Relaxed point defects in Sr4GeSiB4O14 (P-4)

Each is one defect in a periodic cell, named by the atoms that it adds and removes. Nearby atoms may have rearranged, and its site needn't be the most stable one. Unless it was free, the lattice is the bulk crystal's, which may come from another functional.

Si in place of one Sr atom (B16Ge4O56Si5Sr15, charge +1, atomic moments summing to 0.7 μB), loosely relaxed in r2SCAN:
96
Lattice="-7.3191 -7.3191 0 7.3191 -7.3191 0 0 -7.3191 10.1774" pbc="T T T"
Si 3.663 -10.992 0.038
Ge -0.039 -7.321 0.048
Si 3.66 -3.677 0.001
Ge -0.008 -0.054 0.025
B -4.622 -8.212 0.144
B 4.595 -6.353 0.131
B 2.684 -8.273 0.154
B -2.782 -6.356 0.209
O 3.692 -7.359 0.683
O -3.739 -7.27 0.738
O -5.956 -8.061 0.843
O 4.203 -4.996 0.845
O -4.132 -9.723 0.904
O 3.067 -9.708 0.857
O 1.388 -7.889 0.949
O 5.96 -6.689 0.917
O -3.082 -4.95 0.859
O -1.411 -6.782 1.031
O -1.079 -9.963 1.239
O 0.993 -4.73 1.204
O -1.102 -2.581 1.183
O 1.499 -12.51 2.017
Sr -1.138 -12.178 2.496
Sr -6.122 -9.824 2.491
Sr 1.152 -9.771 2.489
Sr 2.534 -6.087 2.54
Sr -1.218 -4.815 2.5
Sr -2.698 -8.477 2.585
Sr 4.797 -8.536 2.608
Si 2.446 -12.666 3.285
O 2.836 -11.106 3.707
O -3.388 -6.085 3.698
O -2.562 -13.572 3.855
O -4.801 -8.474 3.946
O 2.542 -8.286 3.856
O -0.601 -16.142 4.145
O -0.627 -8.725 4.08
O 0.649 -5.955 4.054
O -4.925 -11.54 4.239
O -2.361 -10.447 4.236
O 5.127 -10.459 4.268
O 0.068 -3.707 4.385
O -0.024 -11.048 4.479
O 1.45 -12.928 4.61
Ge 0.029 -14.638 4.875
B 6.431 -10.071 4.935
B -1.048 -9.986 4.926
B 1.009 -4.643 4.91
Si 3.757 -10.821 5.027
Ge -0.027 -7.301 4.971
Si -3.659 -10.981 5.124
B -2.644 -13.678 5.232
B 4.293 -13.576 5.161
B 2.694 -8.215 5.214
B 2.61 -15.618 5.286
B 0.754 -11.874 5.269
O -1.544 -6.461 5.508
O -3.618 -14.653 5.776
O 3.601 -14.637 5.8
O 3.967 -12.226 5.878
O 3.082 -9.641 5.913
O 1.314 -15.261 6.019
O -1.327 -14.004 5.959
O -3.114 -12.282 5.978
O -4.195 -9.721 6.044
O 1.328 -7.844 6.006
O -1.018 -17.292 6.333
O -6.283 -12.142 6.296
O -1.089 -9.774 6.28
O 0.882 -11.85 6.584
Sr 1.156 -17.126 7.546
Sr 6.056 -12.177 7.455
Sr -4.736 -13.492 7.605
Sr -2.45 -15.83 7.679
Sr 2.407 -13.443 7.691
Sr -1.291 -12.123 7.667
Sr 1.16 -9.705 7.651
Sr -2.599 -8.524 7.698
O -4.66 -15.669 8.944
O 4.726 -13.589 8.928
O 2.522 -15.681 8.965
O -2.573 -13.637 9.012
O -6.642 -13.314 9.23
O -0.663 -8.682 9.201
O 2.348 -18.909 9.323
O -2.324 -17.814 9.3
O -0.586 -16.083 9.297
O 0.53 -13.261 9.254
O 2.35 -11.508 9.307
O -2.426 -10.449 9.272
O -0.024 -10.954 9.453
B 1.019 -19.313 9.578
O 0.03 -18.403 9.581
B -1.028 -17.355 10.048
B 0.92 -11.917 10.015
B -0.989 -10.026 9.998

Si in place of one B atom (B15Ge4O56Si5Sr16, charge +1), loosely relaxed in r2SCAN:
96
Lattice="-7.3191 -7.3191 0 7.3191 -7.3191 0 0 -7.3191 10.1774" pbc="T T T"
Ge 0 -14.639 0.01
Si 3.656 -10.979 0.009
B -4.602 -8.285 0.171
B 2.72 -8.281 0.17
B -2.706 -6.367 0.17
B 4.618 -6.374 0.173
O -3.652 -7.328 0.718
O 3.662 -7.321 0.722
O -4.181 -9.681 0.873
O 3.134 -9.683 0.891
O 1.383 -7.898 0.931
O -1.383 -6.726 0.943
O -3.138 -4.959 0.884
O 4.176 -4.956 0.867
O -5.933 -7.917 0.951
O 5.937 -6.732 0.96
O 1.031 -12.048 1.22
O -1.055 -9.887 1.188
O 1.042 -4.742 1.195
O -1.045 -2.582 1.206
Sr -1.253 -12.118 2.435
Sr 1.176 -9.777 2.431
Sr 2.531 -13.478 2.519
Sr -6.11 -9.84 2.483
Sr -1.19 -4.823 2.487
Sr -2.52 -8.51 2.578
Sr 4.803 -8.52 2.584
Sr 2.507 -6.116 2.582
O -2.575 -13.586 3.883
O -4.744 -8.36 3.901
O 2.57 -8.375 3.886
O -2.597 -6.27 3.898
O -0.59 -16.055 4.1
O 0.598 -13.374 4.128
O -0.632 -8.67 4.134
O 0.604 -5.947 4.133
O -4.951 -11.507 4.203
O 2.453 -11.506 4.191
O 4.99 -10.459 4.197
O -2.388 -10.42 4.204
O -0.064 -10.931 4.296
O 0.012 -3.678 4.354
Si 1.009 -11.963 4.907
B 6.379 -10.052 4.892
B -1.047 -9.959 4.888
B 0.968 -4.619 4.909
Ge -0.034 -14.75 5.131
Si -3.672 -10.974 5.091
Si 3.747 -10.955 5.125
Ge -0.001 -7.31 5.091
B -2.722 -13.665 5.249
B 2.72 -15.6 5.267
B 4.613 -13.698 5.264
B 2.701 -8.262 5.251
O -3.657 -14.637 5.802
O 3.653 -14.632 5.827
O -1.368 -14.023 6.033
O -3.131 -12.271 5.96
O 4.188 -12.266 5.997
O -4.188 -9.682 5.977
O 3.134 -9.696 5.974
O 1.382 -7.92 6.03
O -1.385 -6.724 6.039
O 1.383 -15.23 6.065
O -1.027 -17.197 6.262
O -6.271 -12.069 6.28
O -1.051 -9.898 6.262
O 1.049 -12.048 6.475
Sr 1.208 -17.159 7.595
Sr -1.242 -12.125 7.635
Sr 6.134 -12.135 7.592
Sr 1.197 -9.781 7.643
Sr -2.508 -15.837 7.685
Sr -4.812 -13.435 7.685
Sr -2.501 -8.533 7.683
Sr 2.554 -13.476 7.773
O -4.731 -15.672 8.979
O 2.595 -15.699 8.98
O -2.586 -13.602 8.978
O 4.766 -13.611 8.984
O 0.599 -20.574 9.246
O -0.593 -16.021 9.216
O 0.587 -13.252 9.223
O -0.596 -8.699 9.237
O 2.358 -18.825 9.312
O -2.364 -17.775 9.287
O 2.36 -11.495 9.292
O -2.37 -10.454 9.305
O -0.002 -18.299 9.461
O -0.006 -10.977 9.459
B 0.956 -19.245 10.018
B -0.965 -17.345 9.994
B 0.952 -11.926 10.005
B -0.96 -10.031 10.017
Ge -0.007 -14.635 10.164
Si 3.657 -10.976 10.167

B in place of one O atom (B17Ge4O55Si4Sr16, charge +1), loosely relaxed in r2SCAN:
96
Lattice="-7.3191 -7.3191 0 7.3191 -7.3191 0 0 -7.3191 10.1774" pbc="T T T"
Si 3.652 -10.977 0.019
Ge 0.004 -0.011 0.002
B 4.595 -6.4 0.144
B -4.6 -8.276 0.176
B 2.708 -8.289 0.179
B -2.716 -6.341 0.191
O -3.657 -7.312 0.733
O 3.654 -7.335 0.727
O 4.129 -4.971 0.816
O -4.179 -9.682 0.861
O 3.121 -9.685 0.897
O -1.376 -6.703 0.946
O 5.918 -6.748 0.924
O -3.145 -4.949 0.909
O -5.933 -7.917 0.955
O 1.373 -7.909 0.952
O 1.024 -12.043 1.22
O -1.067 -9.872 1.19
O 1.048 -4.746 1.168
O -1.028 -2.586 1.195
Sr -1.324 -12.126 2.359
Sr -6.097 -9.834 2.494
Sr 1.147 -9.825 2.478
Sr -1.187 -4.818 2.511
Sr 2.467 -13.46 2.556
Sr -2.503 -8.473 2.598
Sr 4.818 -8.529 2.595
Sr 2.488 -6.14 2.585
O -2.62 -13.568 3.88
O 2.618 -8.458 3.942
O -4.749 -8.317 3.903
O -2.593 -6.232 3.936
O 0.373 -13.394 3.963
O -0.563 -16.071 4.111
O -0.577 -8.738 4.142
O 0.613 -5.975 4.147
O -4.954 -11.518 4.202
O -0.254 -11.086 4.225
O -2.454 -10.355 4.22
O 5.061 -10.44 4.24
O 0.042 -3.687 4.367
B 0.689 -12.082 4.495
B 2.194 -11.616 4.758
B -1.058 -10.054 4.88
B 6.421 -10.044 4.907
B 0.988 -4.628 4.92
Ge -0.056 -14.709 5.088
Si -3.705 -10.947 5.102
Ge 0.035 -7.361 5.093
B -2.737 -13.623 5.247
B 2.707 -15.554 5.268
B 4.662 -13.685 5.306
Si 3.895 -10.915 5.266
B 2.758 -8.267 5.3
O -3.658 -14.581 5.819
O 3.665 -14.61 5.842
O 1.363 -11.987 5.856
O 1.371 -15.143 6.045
O -1.366 -13.991 6.038
O -3.132 -12.231 5.967
O -4.231 -9.652 5.981
O 4.358 -12.271 6.097
O 3.289 -9.62 6.11
O 1.416 -7.944 6.052
O -1.344 -6.794 6.054
O -0.989 -17.193 6.285
O -6.244 -12.07 6.29
O -1.009 -9.986 6.262
Sr 1.196 -17.127 7.592
Sr 6.207 -12.175 7.634
Sr -1.269 -12.125 7.629
Sr 1.228 -9.782 7.62
Sr -2.468 -15.79 7.706
Sr 2.567 -13.462 7.723
Sr -4.808 -13.431 7.702
Sr -2.494 -8.552 7.665
O -4.732 -15.661 8.983
O 2.584 -15.683 8.984
O -2.594 -13.566 8.997
O 4.737 -13.644 8.955
O -0.583 -16.007 9.229
O 0.594 -13.253 9.189
O 2.354 -11.475 9.242
O -0.583 -8.708 9.22
O 0.602 -20.574 9.254
O 2.358 -18.82 9.318
O -2.356 -17.77 9.277
O -2.375 -10.456 9.309
O -0.01 -10.984 9.431
O 0.009 -18.281 9.472
B 0.962 -19.232 10.025
B -0.961 -17.33 10
B 0.949 -11.925 9.983
B -0.957 -10.031 10.006
Si 3.651 -10.966 10.135
Ge 0.003 -14.622 10.175

B in place of one O atom (B17Ge4O55Si4Sr16, charge +3), loosely relaxed in r2SCAN:
96
Lattice="-7.3191 -7.3191 0 7.3191 -7.3191 0 0 -7.3191 10.1774" pbc="T T T"
Si 3.671 -10.976 0.034
Ge -7.308 -7.327 0.007
B -4.614 -8.255 0.169
B 2.724 -8.31 0.19
B 4.617 -6.375 0.154
B -2.726 -6.336 0.198
O -3.664 -7.311 0.732
O 3.639 -7.299 0.701
O -4.172 -9.686 0.823
O 4.194 -4.955 0.802
O 3.157 -9.674 0.917
O 1.384 -7.924 0.925
O -1.386 -6.748 0.934
O 5.932 -6.729 0.931
O -3.14 -4.958 0.922
O -5.926 -7.909 0.958
O -1.027 -9.891 1.138
O 1.046 -12.032 1.22
O 1.058 -4.741 1.165
O -1.011 -2.572 1.208
Sr -1.235 -12.106 2.411
Sr -6.087 -9.845 2.43
Sr -1.161 -4.847 2.434
Sr 1.198 -9.775 2.469
Sr -2.504 -8.59 2.499
Sr 4.816 -8.448 2.518
Sr 2.5 -13.46 2.568
Sr 2.52 -6.077 2.566
O -2.549 -6.427 3.847
O -2.55 -13.538 3.904
O -4.775 -8.376 3.893
O 2.52 -8.222 3.881
O 4.959 -10.464 3.988
O 0.486 -13.329 4.063
O -0.575 -8.727 4.121
O 0.582 -5.898 4.122
O -0.661 -16.033 4.187
O -4.955 -11.504 4.235
O -2.345 -10.437 4.214
O 0.015 -11.02 4.306
O 0.027 -3.622 4.342
B 0.852 -12.058 4.696
B 6.351 -10.049 4.693
B -0.96 -10.043 4.894
B 0.979 -4.598 4.913
Ge 0.064 -7.332 5.016
Ge -0.034 -14.663 5.116
Si -3.647 -10.966 5.087
B -2.58 -6.815 5.111
B 2.691 -8.118 5.245
B 2.667 -15.654 5.256
B -2.714 -13.598 5.264
B 2.368 -11.959 5.42
Si 4.281 -10.473 5.452
O 3.645 -14.647 5.801
O -3.648 -14.545 5.82
O 3.101 -9.496 5.896
O 1.353 -15.26 6.049
O -3.103 -12.226 5.989
O 3.655 -11.909 5.978
O -4.192 -9.672 5.963
O -1.405 -6.819 5.954
O -1.545 -17.447 6.117
O -1.351 -14.023 6.089
O 1.388 -7.819 6.064
O 1.244 -12.156 6.207
O -6.34 -12.014 6.288
O -0.97 -9.956 6.267
Sr 1.255 -17.182 7.645
Sr 1.208 -9.74 7.634
Sr -4.824 -13.37 7.686
Sr 6.159 -12.256 7.657
Sr -1.228 -12.116 7.651
Sr -2.48 -8.612 7.689
Sr -2.547 -15.679 7.827
Sr 2.544 -13.595 7.884
O 2.621 -15.759 8.992
O -4.746 -15.626 8.972
O 4.76 -13.665 8.951
O -2.608 -13.54 9.003
O 0.608 -20.578 9.249
O -2.358 -17.776 9.214
O -0.56 -16.025 9.172
O 0.571 -13.26 9.208
O 2.367 -11.509 9.234
O -0.582 -8.7 9.226
O 2.369 -18.807 9.332
O -2.351 -10.465 9.329
O 0 -18.322 9.425
O 0.017 -10.964 9.44
B 0.976 -19.241 10.023
B -0.94 -17.355 9.953
B 0.959 -11.922 9.98
B -0.942 -10.026 10.017
Si 3.665 -10.976 10.108
Ge -0.002 -14.65 10.169

B in place of one O atom (B17Ge4O55Si4Sr16, charge +5), loosely relaxed in r2SCAN:
96
Lattice="-7.3191 -7.3191 0 7.3191 -7.3191 0 0 -7.3191 10.1774" pbc="T T T"
Si 3.657 -10.959 0.042
Ge -0.007 -0.018 0.016
B -4.628 -8.266 0.144
B 2.701 -8.27 0.176
B -2.738 -6.363 0.186
B 4.614 -6.398 0.178
O -3.717 -7.283 0.724
O 3.646 -7.326 0.735
O -4.172 -9.672 0.819
O 4.182 -4.953 0.847
O 3.108 -9.672 0.931
O -5.932 -7.919 0.93
O 1.355 -7.832 0.908
O -3.143 -4.955 0.899
O -1.425 -6.768 0.981
O 5.936 -6.732 0.97
O 1.005 -12.052 1.248
O -1.18 -9.93 1.153
O 1.037 -4.681 1.17
O -0.999 -2.534 1.182
Sr 0.978 -9.784 2.12
Sr -1.248 -12.145 2.428
Sr -6.08 -9.792 2.435
Sr -2.597 -8.565 2.439
Sr 2.487 -6.018 2.431
Sr -1.147 -4.773 2.359
Sr 2.484 -13.371 2.55
Sr 4.859 -8.502 2.497
O -2.611 -13.598 3.864
O 5.058 -10.437 3.942
O -4.717 -8.268 3.878
O 0.606 -6.013 4.063
O -0.603 -16.025 4.192
O 0.505 -13.184 4.207
O -4.938 -11.528 4.168
O 1.515 -11.07 4.212
O -2.352 -10.432 4.237
O 2.342 -8.781 4.158
O -0.703 -8.718 4.151
O 0.079 -3.652 4.279
O 4.518 -12.808 4.36
B 2.346 -10.081 4.699
B 6.351 -10.075 4.671
B 1.017 -4.563 4.885
B 0.983 -12.144 5.042
B -1.353 -9.713 4.975
Ge -0.047 -14.649 5.142
Si -3.707 -11.002 5.102
Ge -0.109 -7.257 5.06
B -2.703 -13.619 5.227
B 2.697 -15.579 5.25
Si 4.543 -11.274 5.318
B 2.448 -7.906 5.291
B 4.514 -13.574 5.617
O -3.775 -14.626 5.728
O 3.178 -10.312 5.732
O 3.621 -14.642 5.854
O -3.129 -12.296 5.936
O -4.195 -9.681 5.934
O 1.338 -15.246 6.048
O -1.473 -14.09 6.037
O 5.851 -10.365 6.049
O 1.287 -7.829 6.061
O -1.425 -6.773 6.073
O -6.248 -12.055 6.24
O -1.048 -9.904 6.237
O 0.939 -12.109 6.341
O 4.249 -12.406 6.513
Sr 1.238 -17.169 7.635
Sr -2.543 -15.853 7.708
Sr -1.257 -12.15 7.661
Sr 1.197 -9.831 7.687
Sr 2.47 -13.501 7.822
Sr -4.787 -13.38 7.778
Sr 6.258 -12.288 7.797
Sr -2.557 -8.542 7.769
O -4.722 -15.66 8.937
O 2.574 -15.723 8.995
O 4.754 -13.684 9.002
O -2.581 -13.628 8.994
O -2.358 -17.812 9.232
O -0.633 -16.023 9.193
O 0.522 -13.226 9.223
O -0.585 -8.688 9.198
O 0.637 -20.574 9.3
O 2.34 -11.494 9.27
O -2.374 -10.446 9.331
O 2.355 -18.81 9.354
O -0.017 -10.958 9.428
O 0.028 -18.264 9.5
B 0.97 -19.249 10.041
B -1.031 -17.37 9.953
B 0.942 -11.896 9.98
B -0.954 -10.003 9.993
Ge -0.065 -14.618 10.138
Si 3.653 -10.987 10.133

B in place of one O atom (B17Ge4O55Si4Sr16, charge -1), loosely relaxed in r2SCAN:
96
Lattice="-7.3191 -7.3191 0 7.3191 -7.3191 0 0 -7.3191 10.1774" pbc="T T T"
Si -3.648 -10.996 0.021
B -0.498 -2.411 0.015
B 2.645 -8.288 0.146
B -4.582 -8.312 0.191
B 4.558 -6.375 0.186
B -2.748 -6.346 0.163
Ge 0.181 -14.244 0.275
O 3.58 -7.343 0.716
O 3.075 -9.714 0.773
O -3.669 -7.292 0.751
O -3.2 -4.929 0.805
O -4.079 -9.709 0.932
O -5.851 -8.113 0.917
O 4.119 -4.959 0.931
O 1.32 -7.924 0.961
O -1.394 -6.699 0.964
O 5.787 -6.708 0.951
B 0.879 -12.419 1.115
O -1 -10.007 1.165
O 1.042 -4.728 1.222
O -0.904 -2.525 1.293
Sr 1.215 -9.872 2.492
Sr -2.456 -8.543 2.545
Sr 4.816 -8.513 2.544
Sr -1.226 -4.781 2.455
Sr -1.302 -12.158 2.613
Sr -6.018 -9.844 2.559
Sr 2.492 -6.143 2.586
Sr 2.566 -13.533 2.767
O -2.591 -13.648 3.917
O -4.669 -8.388 3.934
O 2.609 -8.387 3.882
O -2.536 -6.306 3.91
O -0.589 -16.008 4.14
O -0.575 -8.698 4.123
O 0.589 -5.935 4.117
O 0.596 -13.255 4.23
O -4.934 -11.507 4.202
O 2.366 -11.503 4.231
O 4.95 -10.453 4.193
O -2.362 -10.44 4.23
O -0.005 -3.661 4.336
O -0.005 -10.972 4.395
B -0.935 -10 4.94
B 6.364 -10.023 4.895
B 0.949 -4.61 4.898
B 0.944 -11.915 4.963
Ge -0.008 -14.65 5.137
Si -3.652 -10.98 5.104
Si 3.663 -10.98 5.091
Ge 0.008 -7.315 5.076
B 2.767 -15.627 5.307
B -2.71 -13.699 5.288
B 4.641 -13.709 5.281
B 2.729 -8.299 5.252
O -3.646 -14.668 5.823
O 3.694 -14.654 5.86
O -3.13 -12.29 5.962
O 4.181 -12.283 5.957
O -4.167 -9.688 5.989
O 3.144 -9.69 5.976
O 1.395 -7.918 6.007
O -1.362 -6.731 6.039
O 1.399 -15.234 6.053
O -1.383 -14.036 6.082
O -1.038 -17.213 6.262
O -6.275 -12.052 6.255
O 1.041 -11.996 6.335
O -1.018 -9.829 6.299
Sr 1.213 -17.143 7.541
Sr 6.068 -12.139 7.55
Sr -4.805 -13.478 7.635
Sr -1.239 -12.062 7.649
Sr 1.22 -9.76 7.62
Sr -2.497 -15.847 7.692
Sr 2.478 -13.432 7.692
Sr -2.434 -8.481 7.83
O -6.838 -13.292 8.882
O -2.686 -10.57 8.932
O -4.622 -15.73 8.983
O 2.48 -15.624 8.956
O -2.576 -13.632 8.976
O 4.633 -13.542 8.988
O 2.253 -18.888 9.165
O -0.627 -15.999 9.241
O 0.548 -13.186 9.248
O -0.05 -18.273 9.295
O -2.375 -17.799 9.287
O 2.357 -11.489 9.323
O -0.465 -8.543 9.446
O 0.057 -10.85 9.519
B 0.893 -19.301 9.686
B -0.974 -17.378 9.961
B 0.983 -11.891 10.031
Si -3.756 -11.005 10.016
Ge -0.025 -14.608 10.171

B in place of one O atom (B17Ge4O55Si4Sr16, charge -3), loosely relaxed in r2SCAN:
96
Lattice="-7.3191 -7.3191 0 7.3191 -7.3191 0 0 -7.3191 10.1774" pbc="T T T"
Si -3.623 -11.015 0.016
B 2.635 -8.292 0.139
B -4.556 -8.313 0.224
B 4.56 -6.416 0.19
B -2.698 -6.339 0.167
Ge 0.208 -14.271 0.329
O 3.515 -7.32 0.721
O -3.068 -4.915 0.749
O 3.091 -9.715 0.757
O -3.604 -7.304 0.751
O 1.306 -7.985 0.939
O 4.141 -4.977 0.921
O -4.017 -9.751 0.953
O -5.776 -8.19 0.965
O 5.726 -6.846 0.954
O -1.349 -6.706 0.983
B 0.889 -12.486 1.06
O -1.027 -9.9 1.113
O 1.072 -4.782 1.221
O -0.912 -2.571 1.35
Sr 1.202 -9.976 2.401
Sr -1.287 -12.192 2.51
Sr -6.036 -9.885 2.511
Sr 4.807 -8.531 2.53
Sr -1.207 -4.789 2.464
Sr -2.467 -8.539 2.555
Sr 2.501 -6.168 2.611
Sr 2.533 -13.533 2.672
O -2.604 -13.67 3.934
O -4.7 -8.405 3.925
O 2.567 -8.393 3.912
O -2.544 -6.303 3.901
O -0.604 -16.01 4.147
O -0.593 -8.703 4.136
O 0.579 -5.946 4.123
O -4.944 -11.521 4.21
O 2.335 -11.496 4.232
O 4.926 -10.457 4.203
O -2.375 -10.441 4.213
O 0.595 -13.262 4.255
O -0.016 -3.665 4.35
O -0.035 -10.984 4.387
B -0.96 -10.015 4.933
B 6.361 -10.01 4.898
B 0.94 -4.617 4.911
B 0.913 -11.919 4.968
Ge -0.025 -14.654 5.15
Si -3.655 -10.985 5.095
Si 3.625 -10.967 5.088
Ge -0.007 -7.322 5.089
B 2.749 -15.641 5.29
B -2.749 -13.683 5.303
B 4.615 -13.714 5.263
B 2.685 -8.278 5.283
O 3.676 -14.658 5.844
O -3.722 -14.613 5.864
O 4.132 -12.283 5.943
O -3.118 -12.282 5.953
O -4.162 -9.685 5.965
O 3.129 -9.684 5.999
O 1.354 -7.931 6.045
O -1.386 -6.718 6.033
O 1.384 -15.255 6.059
O -1.402 -14.046 6.101
O -1.047 -17.194 6.261
O -6.293 -12.07 6.26
O 1.002 -11.984 6.346
O -1.06 -9.848 6.3
Sr 6.001 -12.08 7.502
Sr 1.285 -17.186 7.572
Sr -2.523 -15.81 7.675
Sr 2.462 -13.432 7.679
Sr -1.271 -12.041 7.669
Sr 1.194 -9.733 7.716
Sr -2.394 -8.422 7.842
Sr -4.889 -13.397 7.852
O -4.292 -11.229 8.639
O 0.216 -20.58 8.819
O 2.507 -15.608 8.943
O -4.597 -15.719 9.009
O -2.505 -13.659 8.978
O 4.598 -13.549 8.986
O -0.629 -15.977 9.18
O 0.575 -13.226 9.231
O -0.053 -18.221 9.253
O -2.385 -17.789 9.251
O 2.387 -11.5 9.314
O -2.139 -10.235 9.448
O 0.079 -10.92 9.527
O -0.427 -8.555 9.46
B 0.393 -19.454 9.809
B -0.981 -17.316 9.916
B 0.986 -11.9 10.032
Si -3.541 -10.919 10.005
B -0.814 -9.835 10.124
Ge -0.02 -14.624 10.158

B in place of one O atom (B17Ge4O55Si4Sr16, charge +2, atomic moments summing to 0.6 μB), loosely relaxed in r2SCAN:
96
Lattice="-7.3191 -7.3191 0 7.3191 -7.3191 0 0 -7.3191 10.1774" pbc="T T T"
Si 3.674 -10.976 0.026
Ge 0.01 -0.009 0
B 4.607 -6.372 0.149
B 2.72 -8.298 0.183
B -4.618 -8.249 0.177
B -2.727 -6.337 0.193
O -3.667 -7.305 0.741
O 3.635 -7.296 0.708
O -4.178 -9.687 0.841
O 4.192 -4.955 0.814
O 3.164 -9.671 0.904
O 1.383 -7.937 0.937
O -1.381 -6.748 0.928
O 5.928 -6.734 0.922
O -3.139 -4.955 0.916
O -5.934 -7.907 0.964
O -1.009 -9.894 1.146
O 1.046 -12.041 1.211
O 1.061 -4.751 1.171
O -1.009 -2.575 1.199
Sr -1.228 -12.115 2.405
Sr -6.103 -9.844 2.448
Sr -1.169 -4.846 2.442
Sr 1.252 -9.811 2.516
Sr -2.495 -8.589 2.497
Sr 4.828 -8.452 2.524
Sr 2.496 -13.453 2.612
Sr 2.525 -6.092 2.59
O -2.536 -6.446 3.844
O -2.552 -13.522 3.905
O -4.776 -8.388 3.891
O 2.563 -8.27 3.94
O 4.957 -10.469 3.954
O 0.463 -13.353 4.075
O -0.547 -8.737 4.11
O 0.586 -5.914 4.13
O -0.671 -16.053 4.187
O -4.959 -11.505 4.235
O -2.352 -10.421 4.198
O 0.001 -11.047 4.282
O 0.005 -3.641 4.343
B 0.857 -12.085 4.715
B 6.276 -10.087 4.71
B -0.943 -10.056 4.882
B 0.955 -4.595 4.92
Ge 0.068 -7.345 5.031
Ge -0.052 -14.689 5.115
Si -3.648 -10.953 5.074
B -2.58 -6.813 5.116
B 2.668 -15.662 5.255
B -2.724 -13.561 5.266
B 2.48 -11.834 5.286
B 2.721 -8.12 5.31
Si 4.101 -10.541 5.367
O 3.662 -14.69 5.794
O -3.697 -14.436 5.828
O 1.353 -15.259 6.048
O -3.068 -12.185 5.987
O 3.757 -12.035 6.048
O -4.205 -9.681 5.965
O -1.399 -6.829 5.958
O -1.359 -14.032 6.096
O 1.274 -12.02 6.137
O 5.702 -10.162 6.069
O 3.215 -9.369 6.075
O 1.378 -7.825 6.093
O -6.349 -12.009 6.295
O -0.97 -9.953 6.254
Sr 1.251 -17.176 7.648
Sr 6.09 -12.229 7.605
Sr -1.21 -12.123 7.642
Sr 1.228 -9.766 7.61
Sr -4.833 -13.363 7.703
Sr -2.483 -8.593 7.692
Sr -2.536 -15.691 7.789
Sr 2.54 -13.547 7.791
O 4.741 -13.653 8.948
O 2.611 -15.73 8.985
O -4.749 -15.626 8.985
O -2.61 -13.54 9.001
O 0.597 -20.577 9.243
O -2.361 -17.762 9.24
O -0.556 -16.029 9.172
O 0.589 -13.267 9.207
O 2.369 -11.512 9.248
O -0.577 -8.707 9.22
O 2.367 -18.799 9.327
O -2.349 -10.469 9.315
O -0.014 -18.332 9.417
O 0.022 -10.973 9.44
B 0.96 -19.249 10.016
B -0.943 -17.359 9.959
B 0.971 -11.929 9.984
B -0.932 -10.03 10.011
Si 3.663 -10.973 10.125
Ge 0.006 -14.655 10.166

B in place of one O atom (B17Ge4O55Si4Sr16, charge +4, atomic moments summing to 0.7 μB), loosely relaxed in r2SCAN:
96
Lattice="-7.3191 -7.3191 0 7.3191 -7.3191 0 0 -7.3191 10.1774" pbc="T T T"
Ge -0.005 -14.652 0.039
Si 3.661 -10.959 0.043
B -4.618 -8.272 0.169
B 2.711 -8.255 0.176
B -2.74 -6.374 0.195
B 4.626 -6.384 0.182
O 3.65 -7.308 0.739
O -4.163 -9.671 0.839
O -3.695 -7.303 0.758
O 4.189 -4.938 0.839
O 3.12 -9.662 0.922
O 1.361 -7.831 0.91
O -3.141 -4.95 0.909
O -5.928 -7.911 0.953
O -1.416 -6.755 0.971
O 5.943 -6.721 0.99
O -1.176 -9.928 1.135
O 0.998 -12.057 1.248
O 1.035 -4.666 1.162
O -1.002 -2.541 1.186
Sr 0.989 -9.795 2.14
Sr 2.505 -5.984 2.442
Sr -1.139 -4.78 2.398
Sr -1.262 -12.129 2.456
Sr -6.077 -9.782 2.464
Sr -2.537 -8.574 2.521
Sr 4.843 -8.492 2.504
Sr 2.506 -13.372 2.568
O -2.646 -13.601 3.877
O -4.704 -8.252 3.889
O 5.04 -10.417 3.961
O -4.937 -11.443 4.146
O -0.521 -9.18 4.133
O 2.378 -8.805 4.126
O -0.625 -15.993 4.188
O 0.492 -13.173 4.207
O 1.655 -11.141 4.171
O 0.76 -5.865 4.158
O -2.399 -10.53 4.266
O 0.06 -3.613 4.293
O 4.489 -12.775 4.367
B 2.397 -10.087 4.683
B 6.343 -10.049 4.68
Ge -0.226 -7.281 4.743
B 1.022 -4.556 4.891
B 1.031 -12.141 5.021
B -1.315 -9.921 4.999
Si -3.747 -10.998 5.141
Ge -0.076 -14.628 5.152
B -2.767 -13.632 5.24
B 2.701 -15.563 5.263
Si 4.536 -11.263 5.337
B 2.368 -7.893 5.256
B 4.542 -13.576 5.614
O -3.832 -14.646 5.732
O 3.181 -10.291 5.766
O 3.593 -14.604 5.869
O 1.178 -7.805 5.929
O -1.514 -14.091 6.048
O -3.2 -12.32 5.967
O -4.195 -9.645 5.959
O -1.423 -6.799 5.991
O 1.312 -15.223 6.052
O 5.838 -10.335 6.059
O 0.954 -12.083 6.32
O -6.196 -11.925 6.273
O -1.146 -10.03 6.307
O 4.285 -12.401 6.53
Sr 1.236 -17.13 7.637
Sr 1.157 -9.778 7.635
Sr -2.57 -15.857 7.706
Sr -4.82 -13.389 7.744
Sr 6.308 -12.322 7.741
Sr -1.276 -12.171 7.67
Sr -2.543 -8.531 7.735
Sr 2.487 -13.475 7.82
O -4.736 -15.663 8.961
O 2.589 -15.698 8.995
O 4.781 -13.672 9.009
O -2.612 -13.634 9.001
O -2.358 -17.809 9.22
O -0.632 -16.016 9.182
O 0.529 -13.221 9.218
O -0.591 -8.676 9.215
O 0.639 -20.58 9.308
O 2.34 -11.472 9.266
O -2.374 -10.443 9.33
O 2.354 -18.81 9.359
O -0.014 -10.944 9.415
O 0.024 -18.275 9.487
B -1.034 -17.376 9.938
B 0.968 -19.252 10.042
B 0.945 -11.875 9.973
B -0.958 -10.001 9.994
Ge -0.057 -14.616 10.133
Si 3.656 -10.971 10.128
